Relaxed structures: I4/mmm ZrAl3(001) on Fm-3m Cu(111)

5 cells of ZrAl3(001) on 15 of Cu(111), with [120] along [3-41]; the film is strained by +3.8% and −0.1% in the plane and −1.0% along its normal. The learned potential PET-MAD placed the film on the substrate, for up to three pairs of terminations. DFT then relaxed up to 6 Å on each side of the interface, with the rest of the substrate held and the rest of the film rigid, and the same atoms of each slab alone.

The interface (60 Al, 90 Cu and 20 Zr atoms), relaxed in r2SCAN+rVV10:
170
Lattice="-2.5239 8.7432 0 -8.8338 -2.1858 0 0 0 40.32" pbc="T T F"
Cu -7.571 -1.462 6.644
Cu -8.833 0.724 6.644
Cu -6.309 0.724 6.644
Cu -3.785 0.724 6.644
Cu -1.261 0.724 6.644
Cu -10.095 2.909 6.644
Cu -7.571 2.909 6.644
Cu -5.047 2.909 6.644
Cu -2.523 2.909 6.644
Cu -8.833 5.095 6.644
Cu -6.309 5.095 6.644
Cu -3.785 5.095 6.644
Cu -7.571 7.281 6.644
Cu -5.047 7.281 6.644
Cu -2.523 7.281 6.644
Cu -8.834 -0.734 8.671
Cu -6.31 -0.734 8.671
Cu -3.786 -0.734 8.671
Cu -7.572 1.452 8.671
Cu -5.048 1.452 8.671
Cu -2.524 1.452 8.671
Cu -8.834 3.638 8.671
Cu -6.31 3.638 8.671
Cu -3.786 3.638 8.671
Cu -1.262 3.638 8.671
Cu -10.096 5.823 8.671
Cu -7.572 5.824 8.671
Cu -5.048 5.824 8.671
Cu -2.524 5.824 8.671
Cu -3.786 8.009 8.671
Cu -8.829 -2.184 10.704
Cu -7.567 0.002 10.704
Cu -5.043 0.002 10.704
Cu -2.519 0.002 10.704
Cu -8.829 2.188 10.704
Cu -6.305 2.188 10.704
Cu -3.781 2.188 10.704
Cu -1.257 2.188 10.704
Cu -10.091 4.374 10.704
Cu -7.567 4.374 10.704
Cu -5.043 4.374 10.704
Cu -2.519 4.374 10.704
Cu -8.829 6.559 10.704
Cu -6.305 6.559 10.704
Cu -3.781 6.559 10.704
Cu -8.827 0.711 12.732
Cu -6.304 0.715 12.736
Cu -1.246 0.71 12.747
Cu -10.089 2.925 12.741
Cu -7.574 2.914 12.726
Cu -5.046 2.907 12.719
Cu -2.527 2.904 12.721
Cu -7.55 -1.472 12.755
Cu -3.775 0.711 12.755
Cu -8.806 5.111 12.788
Cu -6.295 5.126 12.781
Cu -3.78 5.109 12.764
Cu -7.545 7.276 12.767
Cu -5.017 7.279 12.779
Cu -2.497 7.296 12.778
Cu -7.58 1.461 14.748
Cu -6.321 3.646 14.726
Cu -3.803 3.627 14.741
Cu -1.269 3.632 14.717
Cu -8.813 -0.758 14.768
Cu -3.746 -0.755 14.812
Cu -6.276 -0.748 14.783
Cu -2.506 1.446 14.767
Cu -5.054 1.452 14.758
Cu -8.838 3.651 14.798
Cu -2.52 5.846 14.812
Cu -10.052 5.832 14.871
Cu -7.535 5.856 14.936
Cu -5.034 5.853 14.903
Cu -3.747 8.005 14.863
Cu -7.519 0.033 16.732
Cu -2.569 4.318 16.733
Cu -5.002 0.036 16.762
Cu -2.525 0.045 16.834
Cu -8.906 2.154 16.797
Cu -6.336 2.185 16.8
Cu -3.754 2.16 16.803
Cu -1.187 2.204 16.782
Cu -7.555 4.301 16.841
Cu -5.083 4.295 16.773
Cu -8.832 -2.152 16.931
Cu -10.084 4.34 16.913
Cu -3.736 6.521 17.081
Cu -8.862 6.591 17.093
Cu -6.297 6.551 17.322
Al -8.176 -0.506 18.936
Al -2.254 1.932 18.902
Al -5.035 2.196 18.904
Al -7.814 2.449 18.904
Al -1.879 4.888 18.928
Al -5.245 -0.712 18.995
Al -4.808 5.094 18.989
Al -7.843 5.281 19.009
Al -10.698 5.469 19.021
Al -4.725 7.842 19.005
Al -3.662 0.658 21.005
Al -9.447 1.099 20.959
Al -6.394 3.727 21.009
Al -3.364 6.351 21.036
Al -9.215 6.777 21.039
Zr -0.763 0.452 21.12
Zr -6.555 0.878 21.082
Zr -3.503 3.508 21.079
Zr -9.293 3.931 21.12
Zr -6.289 6.564 21.129
Al -5.159 -0.644 23.133
Al -8.063 -0.426 23.128
Al -2.135 1.98 23.132
Al -5.029 2.193 23.12
Al -7.922 2.405 23.133
Al -1.995 4.81 23.129
Al -4.898 5.03 23.134
Al -7.797 5.251 23.136
Al -10.707 5.471 23.141
Al -4.783 7.878 23.135
Zr -0.738 0.444 25.134
Zr -6.543 0.881 25.134
Zr -3.514 3.504 25.134
Zr -9.319 3.941 25.134
Zr -6.29 6.564 25.134
Al -3.64 0.663 25.263
Al -9.445 1.1 25.263
Al -6.416 3.723 25.263
Al -3.387 6.346 25.263
Al -9.193 6.783 25.263
Al -5.153 -0.645 27.372
Al -8.055 -0.431 27.381
Al -2.124 1.978 27.372
Al -5.026 2.192 27.381
Al -7.929 2.415 27.372
Al -1.998 4.815 27.381
Al -4.901 5.038 27.372
Al -7.803 5.252 27.381
Al -10.706 5.475 27.372
Al -4.774 7.875 27.381
Al -0.736 0.445 29.442
Al -6.541 0.882 29.442
Al -3.512 3.505 29.442
Al -9.317 3.942 29.442
Al -6.288 6.565 29.442
Zr -3.638 0.663 29.616
Zr -9.443 1.1 29.616
Zr -6.414 3.723 29.616
Zr -3.385 6.346 29.616
Zr -9.19 6.783 29.616
Al -5.155 -0.646 31.613
Al -8.057 -0.425 31.618
Al -2.126 1.977 31.613
Al -5.028 2.198 31.618
Al -7.931 2.414 31.613
Al -2 4.821 31.618
Al -4.903 5.037 31.613
Al -7.805 5.258 31.618
Al -10.708 5.474 31.613
Al -4.776 7.881 31.618
Zr -3.643 0.665 33.552
Zr -9.448 1.102 33.552
Zr -6.42 3.725 33.552
Zr -3.391 6.348 33.552
Zr -9.196 6.785 33.552
Al -0.743 0.45 33.738
Al -6.548 0.887 33.738
Al -3.519 3.51 33.738
Al -9.324 3.947 33.738
Al -6.296 6.57 33.738

The strained slab of I4/mmm ZrAl3(001) alone (60 Al and 20 Zr atoms), relaxed in r2SCAN+rVV10:
80
Lattice="-2.5239 8.7432 0 -8.8338 -2.1858 0 0 0 28" pbc="T T F"
Al -5.152 -0.649 6.619
Al -8.055 -0.43 6.608
Al -2.123 1.974 6.619
Al -5.026 2.193 6.608
Al -7.928 2.411 6.619
Al -1.997 4.816 6.609
Al -4.9 5.034 6.619
Al -7.802 5.253 6.608
Al -10.705 5.471 6.619
Al -4.774 7.876 6.608
Zr -0.735 0.444 8.746
Al -3.637 0.663 8.69
Zr -6.54 0.881 8.746
Al -9.443 1.1 8.69
Zr -3.511 3.504 8.746
Al -6.414 3.723 8.69
Zr -9.316 3.942 8.746
Al -3.385 6.346 8.69
Zr -6.287 6.564 8.746
Al -9.19 6.783 8.69
Al -5.151 -0.649 10.789
Al -8.053 -0.43 10.784
Al -2.123 1.973 10.789
Al -5.025 2.192 10.784
Al -7.927 2.411 10.789
Al -1.996 4.816 10.784
Al -4.899 5.034 10.789
Al -7.801 5.253 10.784
Al -10.704 5.471 10.789
Al -4.772 7.876 10.784
Zr -0.733 0.444 12.785
Zr -6.538 0.881 12.785
Zr -3.51 3.504 12.785
Zr -9.315 3.941 12.785
Zr -6.286 6.564 12.785
Al -3.635 0.663 12.914
Al -9.441 1.1 12.914
Al -6.412 3.723 12.914
Al -3.383 6.346 12.914
Al -9.188 6.783 12.914
Al -5.149 -0.646 15.023
Al -8.051 -0.431 15.031
Al -2.12 1.977 15.023
Al -5.022 2.192 15.031
Al -7.925 2.414 15.023
Al -1.993 4.815 15.031
Al -4.896 5.037 15.023
Al -7.798 5.252 15.031
Al -10.701 5.474 15.023
Al -4.77 7.875 15.031
Al -0.731 0.445 17.093
Al -6.536 0.882 17.093
Al -3.508 3.505 17.093
Al -9.313 3.942 17.093
Al -6.284 6.565 17.093
Zr -3.633 0.662 17.267
Zr -9.438 1.099 17.267
Zr -6.41 3.722 17.267
Zr -3.381 6.345 17.267
Zr -9.186 6.782 17.267
Al -5.151 -0.646 19.264
Al -8.053 -0.425 19.269
Al -2.122 1.977 19.264
Al -5.024 2.198 19.269
Al -7.927 2.414 19.264
Al -1.995 4.821 19.269
Al -4.898 5.037 19.264
Al -7.8 5.258 19.269
Al -10.703 5.474 19.264
Al -4.772 7.881 19.269
Zr -3.639 0.665 21.203
Zr -9.444 1.102 21.203
Zr -6.415 3.725 21.203
Zr -3.387 6.348 21.203
Zr -9.192 6.785 21.203
Al -0.739 0.45 21.389
Al -6.544 0.887 21.389
Al -3.515 3.51 21.389
Al -9.32 3.947 21.389
Al -6.291 6.57 21.389

The interface (60 Al, 90 Cu and 20 Zr atoms), relaxed in r2SCAN+rVV10:
170
Lattice="-2.5239 8.7432 0 -8.8338 -2.1858 0 0 0 40.32" pbc="T T F"
Cu -7.571 -1.462 6.604
Cu -8.833 0.724 6.604
Cu -6.309 0.724 6.604
Cu -3.785 0.724 6.604
Cu -1.261 0.724 6.604
Cu -10.095 2.909 6.604
Cu -7.571 2.909 6.604
Cu -5.047 2.909 6.604
Cu -2.523 2.909 6.604
Cu -8.833 5.095 6.604
Cu -6.309 5.095 6.604
Cu -3.785 5.095 6.604
Cu -7.571 7.281 6.604
Cu -5.047 7.281 6.604
Cu -2.523 7.281 6.604
Cu -8.834 -0.734 8.631
Cu -6.31 -0.734 8.631
Cu -3.786 -0.734 8.631
Cu -7.572 1.452 8.631
Cu -5.048 1.452 8.631
Cu -2.524 1.452 8.631
Cu -8.834 3.638 8.631
Cu -6.31 3.638 8.631
Cu -3.786 3.638 8.631
Cu -1.262 3.638 8.631
Cu -10.096 5.823 8.631
Cu -7.572 5.824 8.631
Cu -5.048 5.824 8.631
Cu -2.524 5.824 8.631
Cu -3.786 8.009 8.631
Cu -8.829 -2.184 10.664
Cu -7.567 0.002 10.664
Cu -5.043 0.002 10.664
Cu -2.519 0.002 10.664
Cu -8.829 2.188 10.664
Cu -6.305 2.188 10.664
Cu -3.781 2.188 10.664
Cu -1.257 2.188 10.664
Cu -10.091 4.374 10.664
Cu -7.567 4.374 10.664
Cu -5.043 4.374 10.664
Cu -2.519 4.374 10.664
Cu -8.829 6.559 10.664
Cu -6.305 6.559 10.664
Cu -3.781 6.559 10.664
Cu -7.569 -1.455 12.696
Cu -8.816 0.727 12.734
Cu -6.295 0.743 12.714
Cu -3.777 0.725 12.714
Cu -1.255 0.744 12.703
Cu -10.071 2.892 12.718
Cu -7.548 2.912 12.736
Cu -5.03 2.913 12.743
Cu -2.499 2.918 12.744
Cu -8.823 5.093 12.689
Cu -6.295 5.068 12.689
Cu -3.768 5.089 12.706
Cu -7.566 7.289 12.7
Cu -5.048 7.286 12.696
Cu -2.52 7.266 12.684
Cu -6.324 -0.69 14.715
Cu -10.113 5.801 14.691
Cu -7.535 5.801 14.679
Cu -5.058 5.794 14.701
Cu -2.478 5.781 14.733
Cu -3.783 8.035 14.68
Cu -8.828 -0.741 14.782
Cu -3.794 -0.74 14.774
Cu -5.034 1.443 14.785
Cu -2.535 1.445 14.769
Cu -7.561 1.451 14.797
Cu -8.809 3.65 14.759
Cu -6.279 3.633 14.846
Cu -1.224 3.627 14.847
Cu -3.753 3.65 14.803
Cu -8.803 6.546 16.553
Cu -3.789 6.558 16.572
Cu -2.477 -0.077 16.811
Cu -1.331 2.09 16.841
Cu -3.803 2.167 16.842
Cu -10.115 4.413 16.835
Cu -11.318 6.503 16.814
Cu -6.295 6.551 16.801
Cu -5.106 -0.067 16.878
Cu -7.646 -0.045 16.921
Cu -6.27 2.145 16.854
Cu -8.745 2.258 16.876
Cu -7.587 4.447 16.865
Cu -4.975 4.422 16.946
Cu -2.427 4.395 16.961
Al -0.815 0.372 19.037
Al -6.554 0.773 19.014
Al -3.542 3.415 19.016
Al -9.307 3.801 19.037
Zr -3.68 0.571 19.126
Zr -9.459 0.996 19.149
Zr -6.433 3.6 19.149
Zr -3.393 6.246 19.078
Zr -9.252 6.673 19.062
Al -6.321 6.444 19.166
Al -5.197 -0.764 21.104
Al -8.081 -0.543 21.104
Al -2.157 1.874 21.108
Al -5.052 2.086 21.11
Al -7.953 2.301 21.118
Al -2.027 4.718 21.104
Al -4.914 4.936 21.115
Al -7.848 5.146 21.105
Al -10.735 5.368 21.098
Al -4.793 7.772 21.101
Zr -3.668 0.558 23.102
Zr -9.473 0.994 23.105
Zr -6.443 3.616 23.106
Zr -3.412 6.244 23.108
Zr -9.223 6.675 23.108
Al -6.318 6.459 23.242
Al -0.763 0.34 23.26
Al -6.57 0.774 23.273
Al -3.54 3.401 23.275
Al -9.348 3.836 23.266
Al -5.182 -0.756 25.365
Al -8.085 -0.534 25.357
Al -2.153 1.867 25.365
Al -5.056 2.089 25.357
Al -7.958 2.304 25.365
Al -2.027 4.712 25.357
Al -4.929 4.927 25.365
Al -7.832 5.149 25.357
Al -10.735 5.364 25.365
Al -4.803 7.772 25.357
Al -3.67 0.558 27.473
Al -9.475 0.995 27.473
Al -6.446 3.618 27.473
Al -3.417 6.241 27.473
Al -9.222 6.678 27.473
Zr -0.767 0.339 27.604
Zr -6.572 0.776 27.604
Zr -3.544 3.399 27.604
Zr -9.349 3.836 27.604
Zr -6.32 6.459 27.604
Al -5.189 -0.755 29.592
Al -8.089 -0.534 29.597
Al -2.16 1.868 29.592
Al -5.061 2.089 29.597
Al -7.965 2.305 29.592
Al -2.032 4.712 29.597
Al -4.936 4.928 29.592
Al -7.837 5.149 29.597
Al -10.741 5.365 29.592
Al -4.808 7.772 29.597
Zr -0.77 0.34 31.606
Zr -6.575 0.777 31.606
Zr -3.546 3.4 31.606
Zr -9.351 3.837 31.606
Zr -6.322 6.46 31.606
Al -3.674 0.559 31.709
Al -9.479 0.996 31.709
Al -6.45 3.619 31.709
Al -3.422 6.242 31.709
Al -9.227 6.679 31.709
Al -5.189 -0.751 33.768
Al -8.088 -0.534 33.777
Al -2.16 1.872 33.768
Al -5.06 2.089 33.777
Al -7.965 2.309 33.768
Al -2.031 4.712 33.777
Al -4.936 4.932 33.768
Al -7.836 5.149 33.777
Al -10.742 5.369 33.768
Al -4.807 7.772 33.777

The strained slab of I4/mmm ZrAl3(001) alone (60 Al and 20 Zr atoms), relaxed in r2SCAN+rVV10:
80
Lattice="-2.5239 8.7432 0 -8.8338 -2.1858 0 0 0 28" pbc="T T F"
Al -0.767 0.343 6.567
Al -6.572 0.78 6.567
Al -3.543 3.403 6.567
Al -9.348 3.84 6.567
Al -6.319 6.463 6.569
Zr -3.669 0.561 6.764
Zr -9.474 0.998 6.764
Zr -6.445 3.621 6.764
Zr -3.416 6.244 6.764
Zr -9.222 6.681 6.764
Al -5.183 -0.75 8.705
Al -8.085 -0.532 8.698
Al -2.154 1.873 8.705
Al -5.056 2.091 8.698
Al -7.959 2.31 8.705
Al -2.028 4.714 8.698
Al -4.931 4.933 8.705
Al -7.833 5.151 8.698
Al -10.736 5.37 8.705
Al -4.804 7.774 8.698
Zr -3.668 0.561 10.716
Zr -9.474 0.998 10.716
Zr -6.445 3.621 10.716
Zr -3.416 6.244 10.716
Zr -9.221 6.681 10.716
Al -0.765 0.342 10.857
Al -6.571 0.779 10.858
Al -3.542 3.402 10.858
Al -9.347 3.839 10.858
Al -6.318 6.462 10.857
Al -5.181 -0.754 12.976
Al -8.084 -0.531 12.968
Al -2.153 1.869 12.976
Al -5.055 2.092 12.968
Al -7.958 2.306 12.976
Al -2.027 4.715 12.968
Al -4.929 4.929 12.976
Al -7.832 5.152 12.968
Al -10.734 5.366 12.976
Al -4.803 7.775 12.968
Al -3.669 0.56 15.085
Al -9.474 0.998 15.085
Al -6.446 3.621 15.085
Al -3.417 6.244 15.085
Al -9.222 6.681 15.085
Zr -0.767 0.341 15.216
Zr -6.572 0.779 15.216
Zr -3.543 3.401 15.216
Zr -9.348 3.839 15.216
Zr -6.32 6.462 15.216
Al -5.188 -0.753 17.203
Al -8.089 -0.532 17.208
Al -2.159 1.87 17.203
Al -5.06 2.091 17.208
Al -7.965 2.307 17.203
Al -2.031 4.714 17.208
Al -4.936 4.93 17.203
Al -7.836 5.151 17.208
Al -10.741 5.367 17.203
Al -4.808 7.774 17.208
Zr -0.769 0.342 19.217
Zr -6.574 0.779 19.217
Zr -3.546 3.402 19.217
Zr -9.351 3.839 19.217
Zr -6.322 6.462 19.217
Al -3.674 0.561 19.32
Al -9.479 0.998 19.32
Al -6.45 3.621 19.32
Al -3.421 6.244 19.32
Al -9.226 6.681 19.32
Al -5.189 -0.748 21.379
Al -8.088 -0.532 21.388
Al -2.16 1.875 21.379
Al -5.059 2.091 21.388
Al -7.965 2.312 21.379
Al -2.03 4.714 21.388
Al -4.936 4.935 21.379
Al -7.836 5.151 21.388
Al -10.741 5.372 21.379
Al -4.807 7.774 21.388
